Relaxed structures from a DFT study of Al on Rh's site in Rh (Fm-3m)

They can include metastable forms and reference structures, such as a clean host or a free molecule. Learned potentials proposed many of the starting structures, and made any amorphous part.

A periodic cell (AlRh107), relaxed in PBEsol:
108
Lattice="0 0 11.3391 11.3391 0 0 0 11.3391 0" pbc="T T T"
Rh 1.888 0.004 1.885
Rh 5.673 0.004 1.881
Rh 9.442 0.004 1.882
Rh 3.78 1.894 1.887
Rh 7.557 1.887 1.881
Rh 11.336 1.894 1.887
Rh 1.888 3.783 1.888
Rh 5.667 3.781 1.887
Rh 9.447 3.781 1.887
Rh 3.777 5.673 1.889
Rh 7.557 5.673 1.885
Rh 11.337 5.673 1.889
Rh 1.888 7.562 1.888
Rh 5.667 7.564 1.887
Rh 9.448 7.565 1.887
Rh 3.779 9.451 1.887
Rh 7.557 9.457 1.882
Rh 11.336 9.452 1.887
Rh 0.007 0.003 3.786
Rh 3.768 0.004 3.785
Rh 7.557 0.004 3.772
Rh 1.887 1.895 3.777
Rh 5.666 1.894 3.774
Rh 9.448 1.894 3.774
Rh 3.777 3.783 3.775
Rh 7.558 3.793 3.786
Rh 11.336 3.782 3.775
Rh 1.887 5.673 3.777
Rh 5.664 5.673 3.776
Rh 9.45 5.673 3.776
Rh 3.777 7.563 3.776
Rh 7.557 7.553 3.786
Rh 11.336 7.564 3.776
Rh 1.888 9.451 3.776
Rh 5.667 9.451 3.774
Rh 9.447 9.452 3.774
Rh 1.888 0.003 5.665
Rh 5.668 0.003 5.666
Rh 9.447 0.003 5.666
Rh 3.778 1.896 5.666
Rh 7.557 1.891 5.666
Rh 11.336 1.896 5.666
Rh 1.887 3.784 5.666
Rh 5.665 3.783 5.666
Rh 9.45 3.783 5.666
Rh 3.777 5.673 5.666
Rh 7.557 5.673 5.665
Rh 11.336 5.673 5.666
Rh 1.887 7.562 5.666
Rh 5.664 7.563 5.666
Rh 9.449 7.563 5.666
Rh 3.778 9.45 5.666
Rh 7.557 9.454 5.666
Rh 11.337 9.45 5.666
Rh 0.008 0.004 7.546
Rh 3.768 0.004 7.546
Rh 7.557 3.793 7.546
Rh 7.557 7.552 7.546
Rh 7.557 0.003 7.56
Rh 1.888 1.895 7.556
Rh 5.667 1.894 7.558
Rh 9.447 1.894 7.557
Rh 3.777 3.782 7.556
Rh 11.337 3.783 7.557
Rh 1.887 5.673 7.555
Rh 5.665 5.673 7.556
Rh 9.45 5.673 7.556
Rh 3.777 7.563 7.556
Rh 11.337 7.564 7.556
Rh 1.888 9.451 7.556
Rh 5.667 9.452 7.558
Rh 9.447 9.452 7.557
Rh 1.888 0.003 9.447
Rh 9.444 0.003 9.449
Rh 3.779 1.894 9.445
Rh 11.335 1.894 9.444
Rh 1.888 3.783 9.443
Rh 5.667 3.781 9.444
Rh 9.448 3.781 9.445
Rh 3.778 5.673 9.443
Rh 7.558 5.673 9.447
Rh 11.336 5.673 9.443
Rh 1.888 7.562 9.444
Rh 5.667 7.565 9.445
Rh 9.448 7.565 9.444
Rh 3.779 9.451 9.444
Rh 7.558 9.456 9.45
Rh 11.335 9.452 9.444
Rh 5.671 0.003 9.45
Rh 7.557 1.889 9.451
Rh 3.782 0.003 11.336
Al 7.559 0.002 11.333
Rh 11.332 0.003 11.335
Rh 1.888 1.892 11.335
Rh 5.672 1.888 11.336
Rh 9.442 1.889 11.336
Rh 0.008 3.793 11.335
Rh 3.768 3.792 11.336
Rh 7.557 3.779 11.335
Rh 1.888 5.673 11.335
Rh 5.668 5.673 11.335
Rh 9.447 5.672 11.336
Rh 0.008 7.553 11.335
Rh 3.768 7.553 11.336
Rh 7.557 7.567 11.335
Rh 1.888 9.454 11.336
Rh 5.673 9.457 11.336
Rh 9.443 9.456 11.336
